Relaxed point defects in La7Te6Ni4Sb3 (P31m)

Each is one defect in a periodic cell, named by the atoms that it adds and removes. Nearby atoms may have rearranged, and its site needn't be the most stable one. Unless it was free, the lattice is the bulk crystal's, which may come from another functional.

One La vacancy (La20Ni12Sb9Te18, charge -3), relaxed in r2SCAN+rVV10:
59
Lattice="-11.9982 -6.9272 0 0 -13.8543 0 -7.9988 0 11.3928" pbc="T T T"
Te -9.317 -16.136 1.817
Te -5.365 -13.853 1.815
Te -9.314 -11.576 1.826
Te -5.33 -9.232 1.816
Te -1.34 -6.927 1.814
Te -5.328 -4.626 1.819
Te -1.362 -11.495 1.876
Te -9.278 -6.925 1.875
Te -1.364 -2.358 1.876
La -10.681 -18.5 3.457
La -2.636 -13.855 3.456
La -10.682 -9.208 3.458
La -6.662 -16.168 3.585
La -10.673 -13.857 3.585
La -6.661 -11.542 3.588
La -2.668 -9.234 3.583
La -6.664 -6.931 3.578
La -2.665 -4.623 3.58
Ni -13.317 -18.496 4.814
Ni -9.314 -16.132 4.833
Ni -5.37 -13.855 4.839
Ni -9.316 -11.575 4.835
Ni -13.319 -9.21 4.811
Ni -9.364 -6.925 4.811
Ni -13.343 -13.853 4.897
Ni -5.331 -9.227 4.898
Ni -5.332 -4.622 4.891
Sb -11.981 -16.192 5.474
Sb -3.983 -11.575 5.476
Sb -11.981 -11.52 5.475
Sb -8.03 -9.238 5.476
Sb -8.029 -4.621 5.474
Sb -3.982 -2.283 5.476
Sb -8 -13.856 5.648
Sb -11.997 -6.928 5.615
Sb -4.001 -6.927 5.681
La -13.405 -18.346 7.528
La -13.403 -9.359 7.527
La -9.191 -6.928 7.526
La -13.119 -13.852 7.579
La -9.384 -11.458 7.597
La -5.442 -9.421 7.582
La -17.233 -6.926 7.596
La -5.444 -4.428 7.577
La -9.384 -2.395 7.595
Ni -8.002 -13.853 8.231
Ni -11.999 -6.927 8.25
Ni -16 -13.852 8.293
Te -14.768 -15.985 9.345
Te -18.465 -13.853 9.345
Te -14.766 -11.718 9.345
Te -10.448 -13.855 9.361
Te -6.777 -11.737 9.362
Te -10.776 -9.045 9.358
Te -14.449 -6.928 9.358
Te -10.773 -4.806 9.358
Te -6.779 -2.116 9.363
La -16 -13.851 11.361
La -11.999 -6.929 11.377

One Sb vacancy (La21Ni12Sb8Te18, charge +1), loosely relaxed in r2SCAN+rVV10:
59
Lattice="-11.9982 -6.9272 0 0 -13.8543 0 -7.9988 0 11.3928" pbc="T T T"
Te -5.345 -13.833 1.768
Te -5.341 -4.646 1.764
Te -1.306 -2.302 1.769
Te -13.304 -18.42 1.882
Te -9.382 -16.167 1.886
Te -13.306 -13.906 1.885
Te -9.384 -11.641 1.886
Te -5.226 -9.246 1.871
Te -9.384 -6.833 1.863
La -6.619 -16.178 3.491
La -2.693 -13.879 3.503
La -6.671 -11.543 3.525
La -10.652 -9.228 3.524
La -6.668 -6.942 3.518
La -2.675 -4.576 3.488
La -10.689 -18.438 3.66
La -10.687 -13.898 3.668
La -2.627 -9.233 3.661
Ni -13.475 -18.776 4.803
Ni -8.974 -16.136 4.785
Ni -13.539 -13.553 4.769
Ni -13.32 -9.206 4.849
Ni -5.313 -4.648 4.848
Ni -5.358 -13.861 4.852
Ni -9.33 -11.589 4.857
Ni -5.295 -9.212 4.861
Ni -9.371 -6.908 4.857
Sb -4.03 -11.563 5.485
Sb -11.997 -11.501 5.478
Sb -7.996 -9.238 5.46
Sb -7.964 -4.641 5.478
Sb -3.999 -2.313 5.462
Sb -7.969 -13.835 5.647
Sb -11.993 -6.96 5.648
Sb -4.037 -6.913 5.646
La -13.436 -18.399 7.534
La -13.217 -13.803 7.52
La -9.348 -2.44 7.526
La -9.413 -11.411 7.555
La -13.429 -9.364 7.57
La -5.408 -9.377 7.562
La -17.17 -6.944 7.572
La -9.172 -6.924 7.556
La -5.397 -4.472 7.562
Ni -15.989 -13.853 8.257
Ni -8.003 -13.86 8.257
Ni -11.999 -6.928 8.261
Te -14.721 -15.966 9.321
Te -10.476 -13.899 9.312
Te -10.802 -4.769 9.321
Te -18.454 -13.849 9.358
Te -14.768 -11.737 9.386
Te -6.773 -11.728 9.357
Te -10.768 -9.056 9.358
Te -14.447 -6.915 9.391
Te -6.792 -2.127 9.382
La -16.028 -13.898 11.39
La -8.031 -13.798 11.381
La -11.941 -6.936 11.381

One Sb vacancy (La21Ni12Sb8Te18, charge -1), loosely relaxed in r2SCAN+rVV10:
59
Lattice="-11.9982 -6.9272 0 0 -13.8543 0 -7.9988 0 11.3928" pbc="T T T"
La -8.062 -13.89 0.015
La -3.941 -6.954 0.001
Te -1.282 -6.923 1.687
Te -5.35 -13.847 1.757
Te -9.37 -6.875 1.823
Te -5.317 -4.644 1.806
Te -1.324 -2.308 1.796
Te -13.301 -18.429 1.881
Te -9.401 -16.167 1.898
Te -9.409 -11.671 1.936
Te -5.158 -9.234 1.931
La -6.642 -16.173 3.508
La -2.693 -13.862 3.524
La -6.655 -11.546 3.521
La -10.658 -9.247 3.539
La -6.656 -6.95 3.536
La -2.622 -4.665 3.544
La -10.67 -18.483 3.641
La -14.451 -16.058 3.74
La -10.82 -13.968 3.748
Ni -13.434 -18.715 4.792
Ni -9.024 -16.143 4.788
Ni -5.358 -13.856 4.848
Ni -9.329 -11.596 4.825
Ni -13.331 -9.186 4.819
Ni -5.283 -9.208 4.844
Ni -5.328 -4.634 4.817
Ni -9.358 -6.934 4.878
Ni -13.455 -13.663 4.955
Sb -4.001 -2.321 5.441
Sb -3.998 -11.529 5.46
Sb -12.004 -11.448 5.51
Sb -7.989 -9.252 5.451
Sb -7.97 -4.637 5.473
Sb -7.999 -13.838 5.621
Sb -12.01 -6.958 5.632
Sb -4.065 -6.876 5.66
La -13.415 -18.378 7.502
La -13.221 -13.791 7.507
La -9.421 -11.408 7.533
La -5.407 -9.358 7.541
La -17.171 -6.932 7.531
La -9.187 -6.928 7.546
La -5.4 -4.476 7.547
La -9.355 -2.445 7.507
La -13.44 -9.364 7.552
Ni -8.01 -13.857 8.241
Ni -12.001 -6.93 8.25
Ni -16.027 -13.847 8.29
Te -14.741 -15.968 9.319
Te -10.473 -13.892 9.303
Te -6.773 -11.731 9.339
Te -10.782 -9.067 9.345
Te -10.807 -4.768 9.309
Te -18.481 -13.85 9.362
Te -14.792 -11.727 9.4
Te -14.459 -6.891 9.37
Te -6.786 -2.113 9.361
La -8.033 -13.805 11.381

One Sb vacancy (La21Ni12Sb8Te18, charge -3), loosely relaxed in r2SCAN+rVV10:
59
Lattice="-11.9982 -6.9272 0 0 -13.8543 0 -7.9988 0 11.3928" pbc="T T T"
La -11.996 -6.924 0.006
La -4 -6.923 0.01
La -7.992 -13.869 0.052
Te -1.324 -11.556 1.747
Te -9.347 -11.516 1.835
Te -5.313 -9.244 1.791
Te -9.362 -6.929 1.793
Te -1.331 -6.95 1.783
Te -5.339 -4.612 1.78
Te -1.315 -2.277 1.814
Te -9.344 -16.228 1.856
Te -5.272 -13.871 1.858
La -10.675 -13.869 3.538
La -6.649 -11.545 3.538
La -6.67 -6.929 3.541
La -2.662 -4.622 3.538
La -6.659 -16.173 3.551
La -2.641 -9.27 3.564
La -10.701 -9.153 3.678
La -14.507 -6.886 3.719
La -10.772 -4.743 3.724
Ni -9.308 -16.14 4.809
Ni -5.358 -13.861 4.81
Ni -13.388 -13.84 4.819
Ni -9.315 -11.576 4.817
Ni -5.311 -9.182 4.817
Ni -5.301 -4.663 4.822
Ni -13.418 -18.318 4.927
Ni -13.425 -9.414 4.85
Ni -9.13 -6.937 4.851
Sb -12 -16.103 5.493
Sb -11.993 -11.573 5.451
Sb -4.051 -11.508 5.491
Sb -7.964 -9.26 5.457
Sb -7.973 -4.605 5.475
Sb -4.013 -2.324 5.467
Sb -7.999 -13.848 5.598
Sb -4 -6.925 5.631
La -13.432 -18.296 7.52
La -13.174 -13.839 7.52
La -9.398 -11.428 7.496
La -13.428 -9.412 7.518
La -5.425 -9.36 7.524
La -17.202 -6.916 7.498
La -9.134 -6.93 7.51
La -5.412 -4.476 7.514
La -9.399 -2.412 7.497
Ni -7.998 -13.848 8.23
Ni -15.999 -13.853 8.276
Ni -12.002 -6.916 8.816
Te -14.769 -15.976 9.349
Te -10.453 -13.837 9.344
Te -6.785 -11.718 9.346
Te -10.753 -9.08 9.274
Te -14.5 -6.929 9.29
Te -10.742 -4.758 9.291
Te -6.772 -2.119 9.331
Te -18.453 -13.827 9.357
Te -14.787 -11.722 9.36

One Sb vacancy (La21Ni12Sb8Te18, charge +2, atomic moments summing to 0.4 μB), relaxed in r2SCAN+rVV10:
59
Lattice="-11.9982 -6.9272 0 0 -13.8543 0 -7.9988 0 11.3928" pbc="T T T"
Te -5.348 -13.842 1.762
Te -5.328 -4.642 1.757
Te -1.311 -2.303 1.764
Te -13.296 -18.404 1.913
Te -9.402 -16.171 1.911
Te -13.297 -13.921 1.914
Te -9.396 -11.648 1.871
Te -5.215 -9.245 1.859
Te -9.391 -6.821 1.86
La -6.609 -16.185 3.479
La -2.709 -13.889 3.487
La -6.674 -11.54 3.506
La -10.651 -9.228 3.51
La -6.667 -6.944 3.504
La -2.673 -4.563 3.479
La -10.672 -18.457 3.676
La -10.672 -13.872 3.667
La -2.659 -9.237 3.666
Ni -8.92 -16.134 4.745
Ni -13.562 -13.519 4.74
Ni -13.502 -18.832 4.751
Ni -5.366 -13.857 4.873
Ni -9.327 -11.583 4.852
Ni -13.314 -9.205 4.863
Ni -5.304 -9.213 4.86
Ni -9.366 -6.915 4.856
Ni -5.315 -4.653 4.866
Sb -4.051 -11.567 5.488
Sb -11.99 -11.487 5.478
Sb -7.996 -9.238 5.452
Sb -7.949 -4.655 5.484
Sb -3.999 -2.313 5.463
Sb -7.96 -13.821 5.653
Sb -11.988 -6.976 5.654
Sb -4.049 -6.913 5.653
La -13.46 -18.429 7.537
La -13.23 -13.757 7.534
La -9.303 -2.439 7.538
La -9.411 -11.401 7.56
La -13.433 -9.369 7.588
La -5.42 -9.377 7.567
La -17.164 -6.949 7.593
La -9.166 -6.933 7.562
La -5.397 -4.465 7.585
Ni -7.996 -13.862 8.257
Ni -15.989 -13.844 8.256
Ni -12.007 -6.93 8.257
Te -14.703 -15.965 9.286
Te -10.482 -13.91 9.285
Te -10.815 -4.751 9.283
Te -18.453 -13.856 9.366
Te -14.767 -11.74 9.412
Te -6.778 -11.725 9.366
Te -10.769 -9.055 9.364
Te -14.443 -6.914 9.411
Te -6.789 -2.122 9.407
La -16.032 -13.919 11.385
La -8.044 -13.787 11.379
La -11.921 -6.926 11.376

One Sb vacancy (La21Ni12Sb8Te18, charge -2, atomic moments summing to 0.5 μB), loosely relaxed in r2SCAN+rVV10:
59
Lattice="-11.9982 -6.9272 0 0 -13.8543 0 -7.9988 0 11.3928" pbc="T T T"
La -7.98 -13.884 0.039
La 0 -13.851 0.001
La -3.997 -6.929 0.017
Te -1.33 -11.545 1.714
Te -9.342 -11.524 1.807
Te -5.318 -9.244 1.798
Te -9.369 -6.907 1.829
Te -1.33 -6.948 1.794
Te -5.336 -4.611 1.762
Te -1.328 -2.268 1.834
Te -9.355 -16.22 1.864
Te -5.271 -13.858 1.864
La -6.654 -16.178 3.538
La -10.664 -13.862 3.535
La -6.655 -11.548 3.535
La -6.655 -6.921 3.533
La -2.674 -4.627 3.53
La -2.645 -9.271 3.557
La -10.687 -9.192 3.635
La -14.507 -20.717 3.705
La -10.794 -18.574 3.706
Ni -9.31 -16.147 4.81
Ni -5.352 -13.862 4.812
Ni -13.381 -13.835 4.818
Ni -9.314 -11.574 4.828
Ni -13.436 -9.43 4.835
Ni -5.323 -9.183 4.818
Ni -9.108 -6.931 4.843
Ni -5.307 -4.656 4.829
Ni -13.429 -18.301 4.929
Sb -11.998 -16.087 5.499
Sb -12.001 -11.569 5.461
Sb -4.064 -11.505 5.496
Sb -7.973 -9.245 5.464
Sb -7.993 -4.609 5.461
Sb -4.004 -2.311 5.458
Sb -7.991 -13.86 5.599
Sb -3.996 -6.93 5.628
La -13.423 -18.309 7.521
La -13.175 -13.842 7.53
La -9.396 -11.43 7.507
La -13.426 -9.412 7.529
La -5.417 -9.364 7.532
La -17.197 -6.92 7.508
La -9.13 -6.932 7.531
La -5.411 -4.473 7.516
La -9.402 -2.417 7.508
Ni -7.999 -13.849 8.229
Ni -15.999 -13.851 8.269
Ni -11.996 -6.923 8.829
Te -10.453 -13.846 9.345
Te -6.775 -11.725 9.346
Te -10.749 -9.088 9.278
Te -14.496 -6.933 9.292
Te -10.74 -4.762 9.294
Te -6.773 -2.122 9.337
Te -14.768 -15.984 9.352
Te -18.446 -13.833 9.363
Te -14.786 -11.723 9.363

One Te vacancy (La21Ni12Sb9Te17, charge +2), loosely relaxed in r2SCAN+rVV10:
59
Lattice="-11.9982 -6.9272 0 0 -13.8543 0 -7.9988 0 11.3928" pbc="T T T"
La -7.981 -13.848 0.01
Te -13.226 -18.49 1.842
Te -9.325 -16.219 1.822
Te -5.306 -13.855 1.81
Te -9.328 -11.483 1.827
Te -13.236 -9.216 1.836
Te -5.389 -9.203 1.83
Te -1.351 -6.925 1.79
Te -5.397 -4.653 1.833
La -6.652 -16.15 3.543
La -10.669 -13.854 3.489
La -6.651 -11.56 3.544
La -2.669 -9.246 3.507
La -2.67 -4.605 3.508
La -10.64 -18.47 3.637
La -2.655 -13.855 3.554
La -10.65 -9.237 3.641
La -6.614 -6.932 3.648
Ni -9.339 -16.165 4.812
Ni -13.372 -13.854 4.797
Ni -9.333 -11.539 4.808
Ni -13.273 -18.495 4.851
Ni -5.356 -13.853 4.861
Ni -13.277 -9.207 4.853
Ni -5.316 -9.196 4.854
Ni -5.315 -4.656 4.854
Ni -9.341 -6.929 5.061
Sb -12.001 -16.16 5.442
Sb -12.005 -11.551 5.438
Sb -3.985 -11.539 5.463
Sb -7.973 -9.248 5.478
Sb -7.967 -4.611 5.477
Sb -3.989 -2.314 5.462
Sb -8.017 -13.856 5.623
Sb -3.99 -6.925 5.638
Sb -12.008 -6.925 5.67
La -13.213 -13.852 7.507
La -9.429 -11.388 7.532
La -17.188 -6.923 7.546
La -9.424 -2.464 7.532
La -13.42 -18.32 7.57
La -13.421 -9.385 7.57
La -5.388 -9.385 7.584
La -9.151 -6.924 7.645
La -5.387 -4.462 7.584
Ni -8.038 -13.853 8.239
Ni -15.991 -13.852 8.254
Ni -12.011 -6.926 8.28
Te -10.522 -13.858 9.295
Te -14.47 -6.922 9.348
Te -14.761 -15.963 9.379
Te -18.423 -13.851 9.381
Te -14.756 -11.735 9.378
Te -6.807 -11.747 9.383
Te -10.782 -9.053 9.373
Te -10.782 -4.795 9.377
Te -6.804 -2.099 9.389
La -8.198 -13.849 11.261
La -12.033 -6.925 11.382

One Te vacancy (La21Ni12Sb9Te17, charge +1, atomic moments summing to 0.3 μB), loosely relaxed in r2SCAN+rVV10:
59
Lattice="-11.9982 -6.9272 0 0 -13.8543 0 -7.9988 0 11.3928" pbc="T T T"
La -7.98 -13.85 0.004
Te -13.251 -18.484 1.848
Te -9.32 -16.209 1.829
Te -5.313 -13.853 1.829
Te -9.321 -11.495 1.832
Te -13.255 -9.219 1.838
Te -5.387 -9.205 1.837
Te -1.349 -6.927 1.795
Te -5.392 -4.646 1.836
La -10.667 -13.853 3.506
La -2.669 -9.24 3.525
La -2.668 -4.61 3.521
La -6.657 -16.155 3.56
La -2.649 -13.854 3.564
La -6.657 -11.553 3.563
La -10.616 -9.174 3.595
La -6.706 -6.93 3.599
La -10.614 -4.676 3.595
Ni -13.276 -18.498 4.846
Ni -9.333 -16.162 4.815
Ni -13.372 -13.853 4.794
Ni -9.331 -11.541 4.816
Ni -13.276 -9.206 4.844
Ni -5.324 -9.191 4.847
Ni -5.322 -4.661 4.847
Ni -5.355 -13.852 4.87
Ni -9.349 -6.922 4.961
Sb -11.988 -16.178 5.436
Sb -11.99 -11.532 5.433
Sb -3.984 -11.536 5.468
Sb -7.981 -9.244 5.506
Sb -7.977 -4.612 5.504
Sb -3.99 -2.318 5.467
Sb -8.018 -13.855 5.634
Sb -4.009 -6.926 5.624
Sb -11.992 -6.925 5.684
La -13.206 -13.849 7.493
La -9.425 -11.389 7.538
La -9.424 -2.464 7.536
La -13.41 -18.33 7.563
La -13.413 -9.377 7.559
La -5.394 -9.378 7.572
La -17.186 -6.923 7.552
La -9.166 -6.927 7.629
La -5.393 -4.472 7.574
Ni -15.989 -13.853 8.246
Ni -8.036 -13.854 8.252
Ni -12.013 -6.929 8.294
Te -10.513 -13.861 9.321
Te -14.753 -15.963 9.366
Te -18.425 -13.852 9.383
Te -14.751 -11.738 9.371
Te -6.797 -11.743 9.382
Te -10.791 -9.064 9.387
Te -14.477 -6.925 9.36
Te -10.789 -4.789 9.388
Te -6.791 -2.104 9.387
La -8.15 -13.845 11.292
La -12.031 -6.924 11.39

One interstitial La atom (La22Ni12Sb9Te18, charge +3), relaxed in r2SCAN+rVV10:
61
Lattice="-11.9982 -6.9272 0 0 -13.8543 0 -7.9988 0 11.3928" pbc="T T T"
La -7.981 -13.789 0.027
La -3.88 -7.011 0.025
La -0.06 -0.088 0.028
Te -9.307 -16.255 1.729
Te -9.259 -6.935 1.736
Te -5.352 -4.621 1.707
Te -13.261 -18.513 1.842
Te -5.332 -13.926 1.836
Te -5.326 -9.23 1.844
Te -13.274 -13.866 1.855
Te -9.339 -11.566 1.856
Te -1.311 -2.38 1.853
La -2.656 -13.892 3.532
La -6.634 -11.57 3.531
La -2.628 -9.283 3.531
La -6.658 -16.185 3.632
La -10.624 -13.909 3.572
La -10.638 -9.252 3.573
La -6.605 -6.944 3.636
La -10.641 -4.682 3.637
La -2.666 -4.658 3.573
Ni -13.276 -18.546 4.85
Ni -5.356 -13.895 4.849
Ni -9.307 -11.6 4.847
Ni -5.288 -9.225 4.833
Ni -13.326 -13.878 4.854
Ni -13.291 -9.26 4.856
Ni -9.299 -16.183 4.993
Ni -9.322 -6.963 4.977
Ni -5.301 -4.661 5.023
Sb -11.979 -16.195 5.479
Sb -11.976 -11.584 5.474
Sb -3.971 -11.58 5.463
Sb -7.969 -9.28 5.471
Sb -7.972 -4.654 5.528
Sb -3.966 -2.339 5.48
Sb -15.938 -13.905 5.672
Sb -7.976 -13.86 5.668
Sb -11.997 -6.982 5.669
La -13.358 -18.368 7.518
La -5.398 -9.384 7.512
La -17.161 -6.979 7.516
La -13.134 -13.895 7.559
La -9.391 -11.426 7.55
La -13.399 -9.418 7.559
La -9.153 -6.969 7.618
La -5.381 -4.515 7.631
La -9.389 -2.475 7.625
Ni -15.949 -13.925 8.298
Ni -7.96 -13.857 8.294
Ni -12.008 -6.966 8.295
Te -14.762 -16.058 9.432
Te -18.418 -13.913 9.396
Te -10.435 -13.852 9.372
Te -14.708 -11.777 9.377
Te -6.709 -11.754 9.426
Te -10.773 -9.112 9.369
Te -14.455 -6.93 9.429
Te -10.765 -4.838 9.396
Te -6.734 -2.132 9.396
La -15.983 -18.513 11.238

One interstitial Ni atom (La21Ni13Sb9Te18, charge +2), loosely relaxed in r2SCAN+rVV10:
61
Lattice="-11.9982 -6.9272 0 0 -13.8543 0 -7.9988 0 11.3928" pbc="T T T"
La -7.959 -13.866 0.038
Te -9.46 -6.929 1.692
Te -5.267 -4.52 1.66
Te -9.314 -16.195 1.833
Te -9.316 -11.534 1.848
Te -5.284 -9.289 1.8
Te -1.343 -6.921 1.843
Te -5.314 -13.855 1.878
Te -1.343 -11.534 1.856
Te -1.346 -2.307 1.862
La -6.752 -6.873 3.111
La -10.66 -18.49 3.549
La -6.647 -16.203 3.537
La -10.665 -13.883 3.522
La -2.652 -9.257 3.537
La -10.663 -9.24 3.524
La -2.701 -4.617 3.527
La -2.656 -13.858 3.59
La -6.652 -11.557 3.561
Ni -9.319 -16.149 4.844
Ni -13.345 -13.861 4.832
Ni -9.374 -11.696 4.773
Ni -5.325 -9.163 4.847
Ni -13.3 -18.514 4.892
Ni -5.355 -13.876 4.881
Ni -13.313 -9.231 4.881
Ni -9.255 -6.913 5.009
Ni -5.364 -4.73 5.051
Sb -12.006 -16.164 5.479
Sb -12.025 -11.536 5.461
Sb -4.007 -11.512 5.496
Sb -7.97 -9.149 5.487
Sb -7.977 -4.63 5.51
Sb -4.013 -2.321 5.511
Sb -7.99 -13.864 5.646
Ni -6.564 -6.957 5.634
Sb -15.989 -13.809 5.719
Sb -11.979 -6.916 5.69
La -9.414 -11.404 7.521
La -13.413 -18.331 7.597
La -13.171 -13.855 7.576
La -13.415 -9.393 7.602
La -5.402 -9.399 7.636
La -17.177 -6.912 7.605
La -9.426 -2.447 7.569
La -17.407 -11.375 7.707
La -9.134 -6.926 7.684
Ni -8.026 -13.834 8.236
Ni -15.977 -13.849 8.306
Ni -11.994 -6.931 8.278
Te -10.492 -13.825 9.318
Te -14.754 -15.976 9.395
Te -18.423 -13.864 9.447
Te -14.743 -11.732 9.426
Te -6.82 -11.718 9.378
Te -10.765 -9.08 9.37
Te -14.445 -6.936 9.388
Te -10.771 -4.786 9.387
Te -6.815 -2.089 9.393
La -8.13 -13.836 11.366
La -11.953 -6.945 11.354

One interstitial Ni atom (La21Ni13Sb9Te18, charge -2), relaxed in r2SCAN+rVV10:
61
Lattice="-11.9982 -6.9272 0 0 -13.8543 0 -7.9988 0 11.3928" pbc="T T T"
La -7.968 -13.854 0.005
La -0.047 -13.854 0.008
Te -5.317 -9.264 1.73
Te -9.315 -16.191 1.768
Te -9.336 -11.547 1.806
Te -9.355 -6.938 1.764
Te -1.355 -6.937 1.796
Te -5.307 -4.6 1.776
Te -1.326 -2.314 1.843
Te -5.36 -13.852 1.888
Te -1.32 -11.538 1.86
La -10.667 -13.88 3.527
La -6.675 -6.942 3.471
La -10.62 -18.475 3.584
La -6.705 -16.211 3.595
La -2.671 -13.861 3.571
La -6.693 -11.491 3.59
La -10.632 -9.234 3.59
La -2.704 -9.225 3.565
La -2.676 -4.636 3.568
Ni -13.319 -18.492 4.847
Ni -9.359 -16.092 4.824
Ni -13.306 -13.864 4.809
Ni -9.357 -11.621 4.797
Ni -5.382 -13.851 4.854
Ni -13.322 -9.212 4.858
Ni -9.402 -6.932 4.877
Ni -5.298 -4.648 4.918
Ni -5.314 -9.191 4.967
Sb -12.02 -16.167 5.463
Sb -11.996 -11.566 5.453
Sb -4.003 -11.549 5.471
Sb -7.966 -9.156 5.512
Sb -7.957 -4.702 5.51
Sb -4.009 -2.316 5.469
Sb -8.015 -13.846 5.63
Sb -12.002 -6.923 5.643
Sb -3.977 -6.924 5.653
Ni -6.489 -6.92 6.244
La -13.424 -18.343 7.543
La -13.161 -13.853 7.529
La -9.408 -11.393 7.488
La -13.41 -9.373 7.543
La -17.195 -6.924 7.544
La -9.405 -2.46 7.493
La -5.418 -9.379 7.619
La -9.143 -6.925 7.6
La -5.415 -4.465 7.606
Ni -15.96 -13.855 8.293
Ni -8.007 -13.854 8.25
Ni -12.024 -6.931 8.263
Te -10.452 -13.851 9.338
Te -14.725 -15.979 9.372
Te -18.436 -13.832 9.41
Te -14.731 -11.726 9.376
Te -6.807 -11.741 9.374
Te -10.781 -9.07 9.357
Te -14.476 -6.928 9.359
Te -10.797 -4.774 9.362
Te -6.8 -2.106 9.371
La -12.017 -6.927 11.361

One interstitial Ni atom (La21Ni13Sb9Te18, charge +1, atomic moments summing to 0.8 μB), relaxed in r2SCAN+rVV10:
61
Lattice="-11.9982 -6.9272 0 0 -13.8543 0 -7.9988 0 11.3928" pbc="T T T"
La -7.963 -13.865 0.04
Te -9.465 -6.932 1.693
Te -5.27 -4.529 1.677
Te -9.312 -16.198 1.834
Te -9.321 -11.531 1.844
Te -5.286 -9.284 1.796
Te -1.34 -6.919 1.84
Te -5.316 -13.858 1.874
Te -1.338 -11.539 1.861
Te -1.338 -2.308 1.857
La -6.749 -6.878 3.144
La -10.664 -13.874 3.536
La -2.696 -4.617 3.55
La -10.661 -18.485 3.572
La -6.652 -16.194 3.562
La -2.659 -13.856 3.598
La -6.659 -11.547 3.57
La -10.665 -9.235 3.557
La -2.66 -9.239 3.563
Ni -9.326 -16.129 4.833
Ni -13.335 -13.853 4.83
Ni -9.367 -11.672 4.778
Ni -13.307 -18.504 4.888
Ni -5.359 -13.867 4.874
Ni -13.314 -9.224 4.877
Ni -5.329 -9.157 4.868
Ni -9.275 -6.918 4.989
Ni -5.355 -4.715 5.038
Sb -12.003 -16.166 5.48
Sb -12.016 -11.546 5.462
Sb -4.006 -11.521 5.497
Sb -7.971 -9.176 5.478
Sb -7.975 -4.638 5.505
Sb -4.009 -2.324 5.511
Sb -7.988 -13.866 5.641
Sb -15.98 -13.831 5.708
Ni -6.567 -6.95 5.661
Sb -11.981 -6.926 5.683
La -9.416 -11.41 7.513
La -9.422 -2.441 7.549
La -13.41 -18.333 7.586
La -13.178 -13.854 7.563
La -13.408 -9.389 7.586
La -5.398 -9.391 7.623
La -17.184 -6.914 7.589
La -9.145 -6.93 7.652
La -5.403 -4.452 7.682
Ni -8.02 -13.84 8.241
Ni -15.976 -13.857 8.316
Ni -11.994 -6.935 8.283
Te -10.49 -13.837 9.316
Te -14.752 -15.982 9.396
Te -18.431 -13.863 9.438
Te -14.742 -11.731 9.417
Te -6.813 -11.723 9.378
Te -10.764 -9.083 9.37
Te -14.447 -6.936 9.383
Te -10.763 -4.787 9.377
Te -6.81 -2.095 9.393
La -8.134 -13.837 11.368
La -11.953 -6.939 11.359

One interstitial Ni atom (La21Ni13Sb9Te18, charge -1, atomic moments summing to 0.7 μB), loosely relaxed in r2SCAN+rVV10:
61
Lattice="-11.9982 -6.9272 0 0 -13.8543 0 -7.9988 0 11.3928" pbc="T T T"
La -0.045 -13.854 0.005
Te -5.311 -9.271 1.743
Te -9.322 -16.182 1.784
Te -9.334 -11.547 1.807
Te -9.372 -6.932 1.782
Te -1.352 -6.938 1.801
Te -5.306 -4.596 1.78
Te -1.323 -2.313 1.844
Te -5.367 -13.85 1.874
Te -1.322 -11.54 1.855
La -6.68 -6.939 3.433
La -10.666 -13.87 3.529
La -10.63 -18.475 3.585
La -6.694 -16.203 3.585
La -2.674 -13.857 3.56
La -6.689 -11.502 3.583
La -10.637 -9.238 3.588
La -2.694 -9.227 3.557
La -2.675 -4.633 3.559
Ni -9.356 -16.088 4.827
Ni -13.314 -13.86 4.814
Ni -9.353 -11.623 4.808
Ni -13.321 -18.495 4.85
Ni -5.376 -13.852 4.851
Ni -13.323 -9.21 4.856
Ni -9.387 -6.932 4.885
Ni -5.308 -4.666 4.932
Ni -5.323 -9.175 4.978
Sb -12.016 -16.165 5.462
Sb -12.001 -11.56 5.459
Sb -4.003 -11.544 5.468
Sb -7.967 -9.165 5.514
Sb -7.958 -4.699 5.512
Sb -4.005 -2.316 5.469
Sb -8.005 -13.851 5.634
Sb -12.005 -6.925 5.646
Sb -15.959 -13.852 5.65
Ni -6.481 -6.921 6.214
La -13.161 -13.853 7.539
La -9.408 -11.399 7.509
La -13.413 -9.374 7.549
La -9.406 -2.458 7.509
La -13.417 -18.338 7.551
La -5.401 -9.415 7.625
La -17.191 -6.926 7.551
La -9.175 -6.927 7.601
La -5.396 -4.431 7.613
Ni -8.007 -13.855 8.247
Ni -15.962 -13.855 8.27
Ni -12.023 -6.93 8.265
Te -10.452 -13.855 9.342
Te -18.437 -13.841 9.336
Te -14.735 -15.972 9.378
Te -14.736 -11.733 9.381
Te -6.806 -11.743 9.379
Te -10.787 -9.072 9.366
Te -14.472 -6.927 9.361
Te -10.79 -4.779 9.368
Te -6.803 -2.108 9.377
La -15.987 -13.853 11.389
La -12.009 -6.923 11.362
